Relaxed surfaces of Zr4TiN5 (I4/m)

Miller indices refer to the conventional cell with roughly a = 7.2 Å, c = 4.6 Å. A slab's termination, or an adsorbate's site, needn't be the most stable one. Unless it was free, the lattice is the bulk crystal's, which may come from another functional.

A (001) slab (20 N, 4 Ti and 16 Zr atoms), relaxed in r2SCAN:
40
Lattice="7.1591 0 0 0 7.1591 0 0 0 21.7955" pbc="T T F"
N 5.045 0.704 7.478
N 0.704 2.114 7.478
N 3.58 3.58 7.478
N 6.455 5.045 7.478
N 2.114 6.455 7.478
Zr 2.815 1.424 7.592
Zr 5.735 2.815 7.592
Zr 1.424 4.344 7.592
Zr 4.344 5.735 7.592
Ti 0 0 7.758
N 2.883 1.486 9.694
N 5.673 2.883 9.694
N 1.486 4.276 9.694
N 4.276 5.673 9.694
N 0 0 9.797
Zr 5.023 0.722 9.813
Zr 0.722 2.136 9.813
Zr 6.437 5.023 9.813
Zr 2.136 6.437 9.813
Ti 3.58 3.58 9.868
Ti 0 0 11.927
Zr 2.857 1.443 11.983
Zr 5.716 2.857 11.983
N 3.58 3.58 11.999
Zr 1.443 4.302 11.983
Zr 4.302 5.716 11.983
N 5.066 0.696 12.102
N 0.696 2.094 12.102
N 6.463 5.066 12.102
N 2.094 6.463 12.102
Ti 3.58 3.58 14.037
Zr 5.003 0.765 14.204
Zr 0.765 2.156 14.204
Zr 6.394 5.003 14.204
Zr 2.156 6.394 14.204
N 0 0 14.318
N 2.875 1.465 14.317
N 5.694 2.875 14.317
N 1.465 4.284 14.317
N 4.284 5.694 14.317

A (001) slab with F added as an adsorbate (1 F, 20 N, 4 Ti and 16 Zr atoms), relaxed in r2SCAN with the first 20 atoms held:
41
Lattice="7.1591 0 0 0 7.1591 0 0 0 21.7955" pbc="T T F"
N 5.045 0.704 6.228
N 0.704 2.114 6.228
N 3.58 3.58 6.228
N 6.455 5.045 6.228
N 2.114 6.455 6.228
Zr 2.815 1.424 6.342
Zr 5.735 2.815 6.342
Zr 1.424 4.344 6.342
Zr 4.344 5.735 6.342
Ti 0 0 6.508
N 2.883 1.486 8.444
N 5.673 2.883 8.444
N 1.486 4.276 8.444
N 4.276 5.673 8.444
N 0 0 8.547
Zr 5.023 0.722 8.563
Zr 0.722 2.136 8.563
Ti 3.58 3.58 8.618
Zr 6.437 5.023 8.563
Zr 2.136 6.437 8.563
Zr 2.859 1.446 10.73
Zr 5.723 2.882 10.734
Zr 1.414 4.317 10.726
Zr 4.332 5.707 10.73
Ti 7.135 7.118 10.7
N 3.571 3.59 10.758
N 5.066 0.707 10.859
N 0.695 2.094 10.855
N 6.451 5.05 10.887
N 2.107 6.458 10.862
Ti 3.566 3.558 12.781
Zr 0.766 2.151 12.95
N 7.154 0.003 12.995
Zr 5.001 0.762 12.95
N 5.695 2.862 13.023
N 1.471 4.28 13.02
N 4.27 5.687 13.015
Zr 2.144 6.396 12.955
N 2.869 1.457 13.07
Zr 6.378 4.989 13.239
F 6.464 5.046 15.195

A (001) slab (25 N, 5 Ti and 20 Zr atoms), relaxed in r2SCAN:
50
Lattice="7.1591 0 0 0 7.1591 0 0 0 24.0606" pbc="T T F"
N 5.051 0.707 7.446
N 0.707 2.108 7.446
N 6.452 5.051 7.446
N 2.108 6.452 7.446
N 3.58 3.58 7.468
Zr 2.817 1.425 7.594
Zr 5.735 2.817 7.594
Zr 1.425 4.342 7.594
Zr 4.342 5.735 7.594
Ti 0 0 7.735
Ti 3.58 3.58 9.735
N 0 0 9.833
Zr 5.024 0.715 9.771
N 2.879 1.483 9.754
Zr 0.715 2.135 9.771
N 5.676 2.879 9.754
N 1.483 4.28 9.754
Zr 6.444 5.024 9.771
N 4.28 5.676 9.754
Zr 2.135 6.444 9.771
Ti 0 0 12.03
N 5.049 0.704 12.03
Zr 2.852 1.45 12.03
N 0.704 2.11 12.03
Zr 5.709 2.852 12.03
N 3.58 3.58 12.03
Zr 1.45 4.307 12.03
N 6.455 5.049 12.03
Zr 4.307 5.709 12.03
N 2.11 6.455 12.03
N 0 0 14.228
Zr 5.024 0.715 14.29
N 2.879 1.483 14.306
Zr 0.715 2.135 14.29
N 5.676 2.879 14.306
Ti 3.58 3.58 14.326
N 1.483 4.28 14.306
Zr 6.444 5.024 14.29
N 4.28 5.676 14.306
Zr 2.135 6.444 14.29
Ti 0 0 16.326
Zr 2.817 1.425 16.467
Zr 5.735 2.817 16.467
Zr 1.425 4.342 16.467
Zr 4.342 5.735 16.467
N 5.051 0.707 16.615
N 0.707 2.108 16.615
N 3.58 3.58 16.593
N 6.452 5.051 16.615
N 2.108 6.452 16.615

A (310) slab (25 N, 5 Ti and 20 Zr atoms), relaxed in r2SCAN:
50
Lattice="4.5303 0 0 2.2652 11.3196 0 0 0 24.1306" pbc="T T F"
N 2.265 6.796 7.437
N 4.53 0.067 7.495
N 2.265 2.26 7.526
N 4.53 4.445 7.485
N 4.53 9.065 7.502
Zr 2.265 0.043 7.637
Zr 2.265 4.461 7.628
Zr 4.53 6.798 7.621
Zr 2.265 9.074 7.639
Ti 4.53 2.26 7.767
Zr 2.265 2.273 9.827
N 4.53 2.262 9.823
N 2.265 4.522 9.833
Zr 4.53 4.519 9.816
Zr 2.265 6.79 9.788
N 4.53 6.842 9.78
N 2.265 9.053 9.779
Ti 4.53 9.065 9.786
Zr 2.265 11.311 9.806
N 4.53 11.276 9.8
N 2.265 6.749 12.042
Zr 4.53 6.783 12.033
Zr 2.265 9.071 12.039
N 4.53 9.055 12.004
N 0 0 12.127
N 2.265 2.306 12.088
Zr 4.53 2.272 12.098
Ti 2.265 4.528 12.065
N 4.53 4.528 12.065
Zr 4.53 11.304 12.091
Zr 2.265 2.265 14.343
N 2.265 4.533 14.298
Zr 4.53 4.537 14.314
Zr 2.265 6.783 14.304
N 4.53 6.793 14.307
N 2.265 9.1 14.331
Zr 4.53 9.064 14.324
Ti 2.265 11.311 14.345
N 2.265 0.002 14.351
N 4.53 2.214 14.351
Ti 4.53 6.796 16.364
Zr 4.53 2.257 16.51
Zr 2.265 4.594 16.503
Zr 2.265 9.013 16.494
Zr 4.53 11.301 16.492
N 4.53 4.611 16.645
N 2.265 6.796 16.604
N 4.53 8.988 16.636
N 2.265 11.311 16.629
N 2.265 2.26 16.694
